Relaxed point defects in Ag2Al2Te3S (C2)

Each is one defect in a periodic cell, named by the atoms that it adds and removes. Nearby atoms may have rearranged, and its site needn't be the most stable one. Unless it was free, the lattice is the bulk crystal's, which may come from another functional.

Be in place of one Al atom (Ag12Al11BeS6Te18, charge -1), relaxed in r2SCAN+rVV10:
48
Lattice="-3.706 9.3784 -5.4691 3.706 9.3784 5.4691 5.5193 0 -10.9256" pbc="T T T"
Te 3.009 13.787 -12.505
Te 3.041 7.618 -12.369
Ag 0.973 9.419 -11.905
Te 5.51 10.627 -10.931
Te 5.497 16.861 -10.94
Te 5.564 4.273 -10.811
Ag 3.689 6.194 -10.051
Ag 3.586 12.547 -10.099
Te 1.537 10.755 -9.489
Be 5.945 2.857 -8.799
Al 5.984 9.138 -8.827
Al 5.976 15.396 -8.821
S 4.238 1.78 -8.228
S 4.141 7.948 -8.201
S 4.134 14.194 -8.203
Al 2.375 2.877 -7.595
Al 2.3 9.137 -7.577
Al 2.297 15.392 -7.575
Te 0.266 7.638 -6.913
Te 6.755 10.738 -6.902
Te 0.275 13.888 -6.905
Ag 4.741 6.198 -6.397
Ag 4.678 12.49 -6.359
Ag -1.791 9.405 -6.302
Te 2.76 4.378 -5.462
Te 2.74 10.628 -5.462
Te 2.781 16.886 -5.469
Ag 0.845 6.249 -4.548
Ag 7.333 9.403 -4.49
Ag 0.773 12.452 -4.534
Te 5.245 7.624 -4.032
Te -1.359 10.817 -3.964
Te 5.251 13.892 -4.009
Al 3.221 2.89 -3.351
Al 3.22 9.132 -3.358
Al 3.214 15.386 -3.355
S 1.38 1.704 -2.724
S 1.37 7.965 -2.715
S 1.374 14.197 -2.731
Al -0.495 9.177 -2.155
Al -0.514 15.339 -2.105
Al -0.442 2.913 -2.037
Te 4.027 10.755 -1.463
Ag 1.823 6.195 -0.881
Ag 1.928 12.482 -0.898
Ag 4.558 9.376 0.911
Te 2.489 7.624 1.446
Te 2.482 13.87 1.479

Be in place of one Al atom (Ag12Al11BeS6Te18, charge +1), relaxed in r2SCAN+rVV10:
48
Lattice="-3.706 9.3784 -5.4691 3.706 9.3784 5.4691 5.5193 0 -10.9256" pbc="T T T"
Te 3.011 13.729 -12.528
Te 3.059 7.609 -12.397
Ag 0.984 9.398 -11.906
Te 5.499 10.654 -10.938
Te 5.542 4.273 -10.838
Ag 3.69 6.212 -10.051
Ag 3.583 12.57 -10.082
Te 1.542 10.742 -9.508
Be 5.877 2.842 -8.836
Al 5.981 9.143 -8.838
Al 5.98 15.372 -8.835
S 4.22 1.747 -8.235
S 4.156 7.919 -8.195
S 4.128 14.189 -8.209
Al 2.362 2.86 -7.625
Al 2.31 9.129 -7.576
Al 2.282 15.388 -7.592
Te 0.282 7.619 -6.905
Te 6.758 10.732 -6.9
Te 0.241 13.895 -6.916
Ag 4.725 6.163 -6.374
Ag 4.674 12.485 -6.39
Ag -1.789 9.39 -6.339
Te 2.771 4.364 -5.482
Te 2.742 10.65 -5.477
Te 2.79 16.885 -5.478
Ag 0.771 12.452 -4.565
Ag 0.875 6.229 -4.542
Ag 7.354 9.384 -4.512
Te 5.244 7.63 -4.044
Te -1.382 10.835 -4.005
Te 5.26 13.877 -4.039
Al 3.229 2.866 -3.353
Al 3.227 9.153 -3.375
Al 3.223 15.373 -3.354
S 1.381 14.163 -2.757
S 1.383 1.679 -2.736
S 1.367 7.978 -2.743
Al -0.496 9.199 -2.159
Al -0.447 2.887 -2.08
Al -0.501 15.317 -2.137
Te 4.038 10.744 -1.442
Ag 1.767 6.208 -0.924
Ag 1.924 12.464 -0.932
Te -0.014 16.857 -0.03
Ag 4.578 9.336 0.912
Te 2.471 7.604 1.424
Te 2.492 13.848 1.444

Be in place of one Al atom (Ag12Al11BeS6Te18, atomic moments summing to 0.7 μB), relaxed in r2SCAN+rVV10:
48
Lattice="-3.706 9.3784 -5.4691 3.706 9.3784 5.4691 5.5193 0 -10.9256" pbc="T T T"
Te 3.002 13.752 -12.505
Te 3.045 7.623 -12.374
Ag 0.977 9.418 -11.897
Te 5.509 10.646 -10.921
Te 5.493 16.862 -10.937
Te 5.548 4.268 -10.815
Ag 3.684 6.203 -10.052
Ag 3.592 12.551 -10.078
Te 1.541 10.748 -9.489
Be 5.902 2.845 -8.806
Al 5.974 9.144 -8.822
Al 5.972 15.388 -8.817
S 4.222 1.762 -8.227
S 4.141 7.931 -8.189
S 4.123 14.197 -8.197
Al 2.361 2.864 -7.606
Al 2.299 9.135 -7.563
Al 2.281 15.394 -7.571
Te 0.268 7.63 -6.894
Te 6.745 10.736 -6.889
Te 0.244 13.893 -6.902
Ag 4.717 6.174 -6.377
Ag 4.67 12.497 -6.366
Ag -1.798 9.398 -6.302
Te 2.758 4.368 -5.463
Te 2.738 10.642 -5.462
Te 2.783 16.89 -5.466
Ag 0.852 6.24 -4.535
Ag 7.322 9.391 -4.49
Ag 0.781 12.461 -4.543
Te 5.231 7.624 -4.03
Te -1.366 10.837 -3.974
Te 5.254 13.889 -4.011
Al 3.217 9.149 -3.361
Al 3.221 2.869 -3.338
Al 3.211 15.389 -3.348
S 1.376 1.682 -2.724
S 1.361 7.977 -2.721
S 1.37 14.19 -2.735
Al -0.449 2.887 -2.056
Al -0.499 9.198 -2.14
Al -0.517 15.335 -2.111
Te 4.021 10.754 -1.447
Ag 1.782 6.204 -0.897
Ag 1.927 12.487 -0.907
Ag 4.552 9.351 0.909
Te 2.464 7.613 1.442
Te 2.484 13.859 1.474
